Relaxed structures: P63mc GaN(10-10) on Imma SiB3(110)

6 cells of GaN(10-10) on 2 of SiB3(110), with [1-210] along [001]; the film is strained by −2.6% and −3.1% in the plane and +1.9% along its normal. The learned potential PET-MAD placed the film on the substrate, for up to three pairs of terminations. DFT then relaxed up to 6 Å on each side of the interface, with the rest of the substrate held and the rest of the film rigid, and the same atoms of each slab alone.

The interface (168 B, 84 Ga, 84 N and 56 Si atoms), relaxed in r2SCAN+rVV10:
392
Lattice="6.1996 0 0 0 15.0688 0 0 0 56" pbc="T T F"
B 3.101 1.928 6.537
B 0.001 9.463 6.537
B 2.316 0.528 6.771
B 3.935 0.555 6.765
B 0.835 8.089 6.765
B 5.415 8.062 6.771
Si 0.012 3.077 7.103
Si 3.112 10.611 7.103
B 1.642 1.995 7.401
B 4.574 2.044 7.369
B 4.741 9.529 7.401
B 1.474 9.578 7.369
B 3.12 2.974 7.91
B 0.041 7.028 7.887
B 0.021 10.509 7.91
B 3.14 14.563 7.887
Si 2.719 4.936 7.982
Si 5.818 12.47 7.982
Si 0.414 5.079 8.072
Si 3.514 12.613 8.072
B 1.708 0.424 8.383
B 4.592 0.47 8.351
B 1.492 8.004 8.351
B 4.807 7.958 8.383
Si 3.153 7.031 8.825
Si 0.053 14.565 8.825
B 2.152 1.993 9.131
B 4.097 2.023 9.103
B 5.251 9.528 9.131
B 0.997 9.558 9.103
B 3.149 0.516 9.414
B 0.049 8.051 9.414
B 0.035 4.181 9.882
B 3.135 11.715 9.882
B 0.981 2.669 10.215
B 5.246 2.708 10.189
B 2.147 10.243 10.189
B 4.081 10.204 10.215
Si 3.107 5.145 10.4
Si 0.007 12.679 10.4
B 4.816 4.279 10.902
B 1.716 11.814 10.902
B 1.422 4.216 10.958
B 4.522 11.75 10.958
Si 0.409 7.19 11.252
Si 3.509 14.724 11.252
B 6.187 1.797 11.424
B 0.021 5.193 11.405
B 3.087 9.331 11.424
B 3.121 12.727 11.405
Si 2.724 7.328 11.532
Si 5.824 14.863 11.532
B 1.388 2.717 11.931
B 4.781 2.771 11.895
B 1.681 10.306 11.895
B 4.488 10.252 11.931
Si 3.084 1.88 12.489
Si 6.184 9.415 12.489
B 0.963 4.289 12.642
B 5.237 4.322 12.62
B 4.062 11.823 12.642
B 2.137 11.857 12.62
B 6.184 2.831 12.968
B 3.084 10.366 12.968
B 3.084 6.473 13.335
B 6.184 14.008 13.335
B 2.137 4.982 13.683
B 4.062 5.015 13.661
B 0.963 12.55 13.661
B 5.237 12.517 13.683
Si 6.184 7.424 13.814
Si 3.084 14.958 13.814
B 1.681 6.533 14.408
B 4.488 6.587 14.372
B 1.388 14.121 14.372
B 4.781 14.067 14.408
Si 5.806 1.958 14.763
Si 2.706 9.492 14.763
B 3.116 4.119 14.902
B 3.084 7.5 14.877
B 0.016 11.654 14.902
B 6.184 15.034 14.877
Si 3.494 2.127 15.016
Si 0.394 9.661 15.016
B 1.712 5.032 15.407
B 4.519 5.086 15.371
B 1.419 12.621 15.371
B 4.812 12.566 15.407
Si 0.016 4.195 15.964
Si 3.116 11.73 15.964
B 2.137 6.604 16.118
B 4.062 6.637 16.096
B 5.237 14.138 16.118
B 0.963 14.171 16.096
B 3.116 5.146 16.444
B 0.016 12.68 16.444
B 3.116 1.254 16.811
B 0.016 8.788 16.811
B 5.237 7.33 17.137
B 2.137 14.865 17.137
B 0.963 7.297 17.159
B 4.062 14.831 17.159
Si 0.016 2.204 17.29
Si 3.116 9.739 17.29
B 1.712 1.367 17.848
B 4.812 8.902 17.848
B 4.519 1.313 17.884
B 1.419 8.848 17.884
Si 3.494 4.273 18.239
Si 0.394 11.807 18.239
B 3.116 2.28 18.353
B 6.184 6.434 18.378
B 0.016 9.815 18.353
B 3.084 13.968 18.378
Si 5.806 4.441 18.492
Si 2.706 11.976 18.492
B 4.781 7.401 18.847
B 1.681 14.935 18.847
B 1.388 7.347 18.883
B 4.488 14.881 18.883
Si 3.084 6.51 19.44
Si 6.184 14.044 19.44
B 2.137 1.417 19.572
B 4.062 1.384 19.594
B 0.963 8.919 19.594
B 5.237 8.952 19.572
B 6.184 7.461 19.92
B 3.084 14.995 19.92
B 6.184 3.568 20.287
B 3.084 11.103 20.287
B 0.963 2.111 20.613
B 5.237 2.077 20.635
B 2.137 9.612 20.635
B 4.062 9.645 20.613
Si 3.084 4.519 20.766
Si 6.184 12.053 20.766
B 1.388 3.682 21.324
B 4.488 11.217 21.324
B 4.781 3.628 21.36
B 1.681 11.162 21.36
Si 5.806 6.588 21.715
Si 2.706 14.122 21.715
B 6.184 4.595 21.828
B 3.084 12.13 21.828
B 0.016 1.214 21.854
B 3.116 8.749 21.854
Si 3.494 6.756 21.968
Si 0.394 14.291 21.968
B 1.419 2.182 22.323
B 4.519 9.716 22.323
B 4.812 2.127 22.359
B 1.712 9.662 22.359
Si 3.116 1.29 22.916
Si 0.016 8.825 22.916
B 0.963 3.732 23.048
B 4.062 11.267 23.048
B 5.237 3.699 23.07
B 2.137 11.233 23.07
B 0.016 2.241 23.396
B 3.116 9.776 23.396
B 3.116 5.883 23.763
B 0.016 13.418 23.763
B 2.137 4.425 24.089
B 4.062 4.392 24.111
B 0.963 11.926 24.111
B 5.237 11.96 24.089
Si 0.016 6.834 24.242
Si 3.116 14.368 24.242
B 1.712 5.997 24.8
B 1.432 13.464 24.807
B 4.812 13.531 24.8
B 4.511 5.94 24.851
Si 0.391 1.347 25.176
Si 3.481 8.901 25.215
B 3.052 3.538 25.314
B 3.107 6.914 25.312
B 0.005 11.059 25.34
B 0.044 14.437 25.273
Si 2.702 1.543 25.41
Si 5.792 9.076 25.508
B 1.623 4.508 25.787
B 1.418 11.97 25.825
B 4.827 12.037 25.819
B 4.452 4.43 25.851
Si 6.152 3.549 26.347
Si 3.127 11.162 26.399
B 2.095 6.077 26.534
B 1.024 13.544 26.511
B 5.315 13.587 26.512
B 4.029 6.005 26.557
B 2.997 4.534 26.851
B 0.041 12.084 26.892
B 3.171 0.668 27.164
B 6.088 8.246 27.367
B 2.254 14.228 27.506
B 4.176 14.302 27.525
B 5.167 6.694 27.648
B 0.933 6.795 27.637
Si 0.064 1.711 27.731
Si 2.989 9.259 27.872
B 1.736 0.701 28.206
B 4.578 0.823 28.228
B 4.633 8.261 28.412
B 1.289 8.412 28.446
Si 2.799 3.638 28.639
B 3.118 1.683 28.679
B 3.246 13.383 28.735
Si 5.946 11.305 28.801
B 6.19 5.86 28.893
B 6.025 9.27 28.901
Si 3.613 11.425 29.012
B 1.831 14.249 29.187
B 4.657 14.397 29.215
B 4.728 6.738 29.367
B 1.369 6.894 29.351
Si 3.052 5.734 29.491
Si 0.712 4.049 29.59
B 2.201 0.742 29.87
B 4.01 0.852 29.873
Si 0.192 13.561 29.938
B 5.02 8.299 30.144
B 0.654 8.404 30.19
B 6.136 6.845 30.303
B 3.285 14.346 30.256
N 0.781 3.992 31.424
N 4.219 8.864 31.391
Ga 3.791 10.835 31.427
N 0.979 9.044 31.527
Ga 0.686 10.969 31.54
Ga 0.966 0.908 31.577
N 3.914 4.022 31.743
N 0.513 13.944 31.667
N 3.606 14.05 31.717
Ga 4.05 1.015 31.837
Ga 0.67 5.92 31.878
Ga 3.961 5.823 32.034
Ga 2.527 8.4 32.46
N 2.261 11.45 32.536
N 5.293 11.449 32.542
Ga 2.345 3.376 32.55
Ga 5.479 3.378 32.583
Ga 2.119 13.385 32.625
Ga 5.171 13.394 32.613
N 5.67 1.49 32.726
N 2.321 6.504 32.678
Ga 5.603 8.442 32.684
N 2.432 1.494 32.763
N 5.41 6.551 32.965
N 2.305 3.982 34.445
N 2.396 8.976 34.356
Ga 2.301 10.898 34.416
Ga 5.387 10.938 34.444
Ga 2.346 0.841 34.52
Ga 5.48 0.841 34.512
N 5.451 3.955 34.481
Ga 2.325 5.887 34.54
N 5.477 9.034 34.488
N 2.244 13.983 34.468
N 5.346 13.981 34.461
Ga 5.429 5.851 34.685
Ga 0.79 3.345 35.445
Ga 3.87 3.351 35.416
Ga 0.837 8.425 35.422
Ga 3.906 8.414 35.426
N 0.756 11.48 35.423
N 3.834 11.486 35.432
Ga 0.713 13.401 35.443
Ga 3.806 13.409 35.444
N 0.809 1.436 35.495
N 3.911 1.435 35.468
N 0.807 6.512 35.505
N 3.851 6.5 35.513
Ga 0.773 0.851 37.295
Ga 3.873 0.851 37.295
N 0.772 3.953 37.284
N 3.871 3.953 37.284
Ga 0.773 5.873 37.295
Ga 3.873 5.873 37.295
N 0.772 8.976 37.284
N 3.871 8.976 37.284
Ga 0.773 10.896 37.295
Ga 3.873 10.896 37.295
N 0.772 13.998 37.284
N 3.871 13.998 37.284
N 2.323 1.441 38.266
N 5.423 1.441 38.266
Ga 2.322 3.362 38.254
Ga 5.422 3.362 38.254
N 2.323 6.464 38.266
N 5.423 6.464 38.266
Ga 2.322 8.385 38.254
Ga 5.422 8.385 38.254
N 2.323 11.487 38.266
N 5.423 11.487 38.266
Ga 2.322 13.408 38.254
Ga 5.422 13.408 38.254
Ga 2.323 0.851 40.105
Ga 5.423 0.851 40.105
N 2.322 3.953 40.093
N 5.421 3.953 40.093
Ga 2.323 5.873 40.105
Ga 5.423 5.873 40.105
N 2.322 8.976 40.093
N 5.421 8.976 40.093
Ga 2.323 10.896 40.105
Ga 5.423 10.896 40.105
N 2.322 13.998 40.093
N 5.421 13.998 40.093
N 0.773 1.441 41.075
N 3.873 1.441 41.075
Ga 0.772 3.362 41.064
Ga 3.872 3.362 41.064
N 0.773 6.464 41.075
N 3.873 6.464 41.075
Ga 0.772 8.385 41.064
Ga 3.872 8.385 41.064
N 0.773 11.487 41.075
N 3.873 11.487 41.075
Ga 0.772 13.408 41.064
Ga 3.872 13.408 41.064
Ga 0.773 0.851 42.914
Ga 3.873 0.851 42.914
N 0.772 3.953 42.903
N 3.871 3.953 42.903
Ga 0.773 5.873 42.914
Ga 3.873 5.873 42.914
N 0.772 8.976 42.903
N 3.871 8.976 42.903
Ga 0.773 10.896 42.914
Ga 3.873 10.896 42.914
N 0.772 13.998 42.903
N 3.871 13.998 42.903
N 2.323 1.441 43.885
N 5.423 1.441 43.885
Ga 2.322 3.362 43.874
Ga 5.422 3.362 43.874
N 2.323 6.464 43.885
N 5.423 6.464 43.885
Ga 2.322 8.385 43.874
Ga 5.422 8.385 43.874
N 2.323 11.487 43.885
N 5.423 11.487 43.885
Ga 2.322 13.408 43.874
Ga 5.422 13.408 43.874
Ga 2.324 0.861 45.734
Ga 5.424 0.861 45.734
N 2.323 3.962 45.708
N 5.423 3.962 45.708
Ga 2.324 5.884 45.734
Ga 5.424 5.884 45.734
N 2.323 8.985 45.708
N 5.423 8.985 45.708
Ga 2.324 10.907 45.734
Ga 5.424 10.907 45.734
N 2.323 14.008 45.708
N 5.423 14.008 45.708
Ga 0.773 3.343 46.63
Ga 3.873 3.343 46.63
Ga 0.773 8.366 46.63
Ga 3.873 8.366 46.63
Ga 0.773 13.389 46.63
Ga 3.873 13.389 46.63
N 0.773 1.434 46.701
N 3.873 1.434 46.701
N 0.773 6.457 46.701
N 3.873 6.457 46.701
N 0.773 11.48 46.701
N 3.873 11.48 46.701
N 0.774 3.976 48.51
N 3.874 3.976 48.51
N 0.774 8.999 48.51
N 3.874 8.999 48.51
N 0.774 14.022 48.51
N 3.874 14.022 48.51
Ga 0.775 0.861 48.616
Ga 3.875 0.861 48.616
Ga 0.775 5.884 48.616
Ga 3.875 5.884 48.616
Ga 0.775 10.907 48.616
Ga 3.875 10.907 48.616
Ga 2.324 3.194 49.217
Ga 5.424 3.194 49.217
Ga 2.324 8.217 49.217
Ga 5.424 8.217 49.217
Ga 2.324 13.24 49.217
Ga 5.424 13.24 49.217
N 2.325 1.417 49.521
N 5.425 1.417 49.521
N 2.325 6.44 49.521
N 5.425 6.44 49.521
N 2.325 11.463 49.521
N 5.425 11.463 49.521

The strained slab of P63mc GaN(10-10) alone (84 Ga and 84 N atoms), relaxed in r2SCAN+rVV10:
168
Lattice="6.1996 0 0 0 15.0688 0 0 0 32" pbc="T T F"
N 0.78 3.888 7.07
N 3.88 3.888 7.07
N 0.78 8.911 7.07
N 3.88 8.911 7.07
N 0.78 13.934 7.07
N 3.88 13.934 7.07
Ga 0.78 0.645 7.353
Ga 3.879 0.645 7.353
Ga 0.78 5.668 7.353
Ga 3.88 5.668 7.353
Ga 0.78 10.691 7.353
Ga 3.879 10.691 7.353
Ga 2.33 3.331 7.961
Ga 5.43 3.331 7.961
Ga 2.33 8.354 7.961
Ga 5.429 8.354 7.961
Ga 2.33 13.377 7.961
Ga 5.429 13.377 7.961
N 2.33 1.422 8.071
N 5.429 1.422 8.071
N 2.33 6.445 8.071
N 5.429 6.445 8.071
N 2.329 11.468 8.071
N 5.429 11.468 8.071
N 2.329 3.907 9.886
N 5.429 3.907 9.886
N 2.329 8.93 9.886
N 5.429 8.93 9.886
N 2.329 13.953 9.886
N 5.429 13.953 9.886
Ga 2.33 0.791 9.95
Ga 5.429 0.791 9.95
Ga 2.33 5.814 9.95
Ga 5.429 5.814 9.95
Ga 2.33 10.837 9.95
Ga 5.429 10.837 9.95
Ga 0.779 3.331 10.847
Ga 3.879 3.331 10.847
Ga 0.779 8.354 10.847
Ga 3.879 8.354 10.847
Ga 0.779 13.377 10.847
Ga 3.879 13.377 10.847
N 0.78 1.409 10.876
N 3.88 1.409 10.876
N 0.78 6.432 10.876
N 3.88 6.432 10.876
N 0.78 11.455 10.876
N 3.88 11.455 10.876
Ga 0.78 0.809 12.711
Ga 3.88 0.809 12.711
N 0.779 3.911 12.7
N 3.879 3.911 12.7
Ga 0.78 5.832 12.711
Ga 3.88 5.832 12.711
N 0.779 8.934 12.7
N 3.879 8.934 12.7
Ga 0.78 10.855 12.711
Ga 3.88 10.855 12.711
N 0.779 13.957 12.7
N 3.879 13.957 12.7
N 2.33 1.4 13.682
N 5.43 1.4 13.682
Ga 2.329 3.321 13.67
Ga 5.429 3.321 13.67
N 2.33 6.423 13.682
N 5.43 6.423 13.682
Ga 2.329 8.344 13.67
Ga 5.429 8.344 13.67
N 2.33 11.446 13.682
N 5.43 11.446 13.682
Ga 2.329 13.367 13.67
Ga 5.429 13.367 13.67
Ga 2.33 0.809 15.521
Ga 5.43 0.809 15.521
N 2.329 3.911 15.51
N 5.429 3.911 15.51
Ga 2.33 5.832 15.521
Ga 5.43 5.832 15.521
N 2.329 8.934 15.51
N 5.429 8.934 15.51
Ga 2.33 10.855 15.521
Ga 5.43 10.855 15.521
N 2.329 13.957 15.51
N 5.429 13.957 15.51
N 0.78 1.4 16.491
N 3.88 1.4 16.491
Ga 0.779 3.321 16.48
Ga 3.879 3.321 16.48
N 0.78 6.423 16.491
N 3.88 6.423 16.491
Ga 0.779 8.344 16.48
Ga 3.879 8.344 16.48
N 0.78 11.446 16.491
N 3.88 11.446 16.491
Ga 0.779 13.367 16.48
Ga 3.879 13.367 16.48
Ga 0.78 0.809 18.331
Ga 3.88 0.809 18.331
N 0.779 3.911 18.319
N 3.879 3.911 18.319
Ga 0.78 5.832 18.331
Ga 3.88 5.832 18.331
N 0.779 8.934 18.319
N 3.879 8.934 18.319
Ga 0.78 10.855 18.331
Ga 3.88 10.855 18.331
N 0.779 13.957 18.319
N 3.879 13.957 18.319
N 2.33 1.4 19.301
N 5.43 1.4 19.301
Ga 2.329 3.321 19.29
Ga 5.429 3.321 19.29
N 2.33 6.423 19.301
N 5.43 6.423 19.301
Ga 2.329 8.344 19.29
Ga 5.429 8.344 19.29
N 2.33 11.446 19.301
N 5.43 11.446 19.301
Ga 2.329 13.367 19.29
Ga 5.429 13.367 19.29
N 2.33 3.921 21.124
N 5.43 3.921 21.124
N 2.33 8.944 21.124
N 5.43 8.944 21.124
N 2.33 13.967 21.124
N 5.43 13.967 21.124
Ga 2.331 0.82 21.151
Ga 5.431 0.82 21.151
Ga 2.331 5.843 21.151
Ga 5.431 5.843 21.151
Ga 2.331 10.866 21.151
Ga 5.431 10.866 21.151
Ga 0.78 3.302 22.046
Ga 3.88 3.302 22.046
Ga 0.78 8.325 22.046
Ga 3.88 8.325 22.046
Ga 0.78 13.348 22.046
Ga 3.88 13.348 22.046
N 0.781 1.393 22.117
N 3.88 1.393 22.117
N 0.781 6.416 22.117
N 3.88 6.416 22.117
N 0.781 11.439 22.117
N 3.88 11.439 22.117
N 0.781 3.935 23.927
N 3.881 3.935 23.927
N 0.781 8.957 23.927
N 3.881 8.957 23.927
N 0.781 13.98 23.927
N 3.881 13.98 23.927
Ga 0.783 0.82 24.032
Ga 3.882 0.82 24.032
Ga 0.783 5.843 24.032
Ga 3.882 5.843 24.032
Ga 0.783 10.866 24.032
Ga 3.882 10.866 24.032
Ga 2.331 3.153 24.633
Ga 5.431 3.153 24.633
Ga 2.331 8.176 24.633
Ga 5.431 8.176 24.633
Ga 2.331 13.199 24.633
Ga 5.431 13.199 24.633
N 2.332 1.375 24.937
N 5.432 1.375 24.937
N 2.332 6.398 24.937
N 5.432 6.398 24.937
N 2.332 11.421 24.937
N 5.432 11.421 24.937
